Relaxed crystal structures

Fe3Al13 (R3c), relaxed in r2SCAN:
{"group": "R3c", "cell": {"a": 14.385, "c": 7.644}, "sites": [["Fe", "18b", 0.001, 0.1736, 0], ["Al", "6a", 0, 0, 0.4895], ["Al", "18b", 0.0012, 0.3611, 0.497], ["Al", "18b", 0.0317, 0.1818, 0.3317], ["Al", "18b", 0.1668, 0.3348, 0.0833], ["Al", "18b", 0.1743, 0.0292, 0.6693]]}

SrCu3Al5 (Cmcm), relaxed in r2SCAN:
{"group": "Cmcm", "cell": {"a": 3.998, "b": 12.508, "c": 12.71}, "sites": [["Sr", "4c", 0, 0.1588, 0.25], ["Cu", "4c", 0, 0.8734, 0.25], ["Cu", "8f", 0, 0.3909, 0.5386], ["Al", "4a", 0, 0, 0], ["Al", "8f", 0, 0.1995, 0.5653], ["Al", "8f", 0, 0.441, 0.1492]]}

SrCu3Al5 (Pnma), relaxed in r2SCAN:
{"group": "Pnma", "cell": {"a": 20.695, "b": 4.066, "c": 7.175}, "sites": [["Sr", "4c", 0.1413, 0.25, 0.8762], ["Al", "4c", 0.2961, 0.25, 0.6849], ["Al", "4c", 0.4961, 0.25, 0.3661], ["Al", "4c", 0.0165, 0.25, 0.6128], ["Al", "4c", 0.1187, 0.25, 0.3625], ["Al", "4c", 0.2942, 0.25, 0.0602], ["Cu", "4c", 0.416, 0.25, 0.0665], ["Cu", "4c", 0.2379, 0.25, 0.3712], ["Cu", "4c", 0.4249, 0.25, 0.6697]]}

MgNiAl4 (Pmma), relaxed in r2SCAN:
{"group": "Pmma", "cell": {"a": 7.68, "b": 3.865, "c": 6.524}, "sites": [["Mg", "2e", 0.25, 0, 0.4042], ["Ni", "2e", 0.25, 0, 0.7997], ["Al", "2a", 0, 0, 0], ["Al", "2f", 0.25, 0.5, 0.0588], ["Al", "4j", 0.0637, 0.5, 0.6945]]}

MgNiAl4 (Cmcm), relaxed in r2SCAN:
{"group": "Cmcm", "cell": {"a": 3.831, "b": 14.405, "c": 7.058}, "sites": [["Mg", "4c", 0, 0.1261, 0.25], ["Ni", "4c", 0, 0.7617, 0.25], ["Al", "8f", 0, 0.3123, 0.0579], ["Al", "4c", 0, 0.9255, 0.25], ["Al", "4b", 0, 0.5, 0]]}

Y3Ni5Al19 (Cmcm), relaxed in r2SCAN:
{"group": "Cmcm", "cell": {"a": 4.049, "b": 15.885, "c": 26.903}, "sites": [["Y", "4c", 0, 0.1104, 0.25], ["Y", "8f", 0, 0.3332, 0.1351], ["Ni", "4c", 0, 0.4535, 0.25], ["Ni", "8f", 0, 0.1589, 0.5423], ["Ni", "8f", 0, 0.4463, 0.584], ["Al", "4c", 0, 0.3056, 0.25], ["Al", "8f", 0, 0.036, 0.6005], ["Al", "8f", 0, 0.0792, 0.7018], ["Al", "8f", 0, 0.0962, 0.0374], ["Al", "8f", 0, 0.1292, 0.1351], ["Al", "8f", 0, 0.266, 0.0284], ["Al", "8f", 0, 0.2781, 0.6932], ["Al", "8f", 0, 0.2917, 0.588], ["Al", "8f", 0, 0.4324, 0.031], ["Al", "8f", 0, 0.466, 0.6738]]}

Ni3Al13 (R3c), relaxed in r2SCAN:
{"group": "R3c", "cell": {"a": 14.156, "c": 8.127}, "sites": [["Ni", "18b", 0.0155, 0.1798, 0], ["Al", "6a", 0, 0, 0.4057], ["Al", "18b", 0.0119, 0.3748, 0.4621], ["Al", "18b", 0.0537, 0.2169, 0.3148], ["Al", "18b", 0.1726, 0.3557, 0.0657], ["Al", "18b", 0.1491, 0.0241, 0.6475]]}

Zr2NiAl3 (R-3m), relaxed in r2SCAN:
{"group": "R-3m", "cell": {"a": 5.257, "c": 12.473}, "sites": [["Zr", "6c", 0, 0, 0.3734], ["Ni", "3a", 0, 0, 0], ["Al", "9d", 0.5, 0, 0.5]]}

Y3Fe5Al19 (Cmcm), relaxed in r2SCAN:
{"group": "Cmcm", "cell": {"a": 4.066, "b": 15.923, "c": 27.384}, "sites": [["Y", "4c", 0, 0.1006, 0.25], ["Y", "8f", 0, 0.3306, 0.1343], ["Fe", "4c", 0, 0.4453, 0.25], ["Fe", "8f", 0, 0.1592, 0.543], ["Fe", "8f", 0, 0.4527, 0.5836], ["Al", "4c", 0, 0.2965, 0.25], ["Al", "8f", 0, 0.0386, 0.602], ["Al", "8f", 0, 0.0891, 0.7025], ["Al", "8f", 0, 0.0909, 0.0368], ["Al", "8f", 0, 0.1246, 0.1337], ["Al", "8f", 0, 0.2634, 0.0275], ["Al", "8f", 0, 0.2876, 0.6912], ["Al", "8f", 0, 0.2959, 0.5863], ["Al", "8f", 0, 0.43, 0.0275], ["Al", "8f", 0, 0.4743, 0.6727]]}
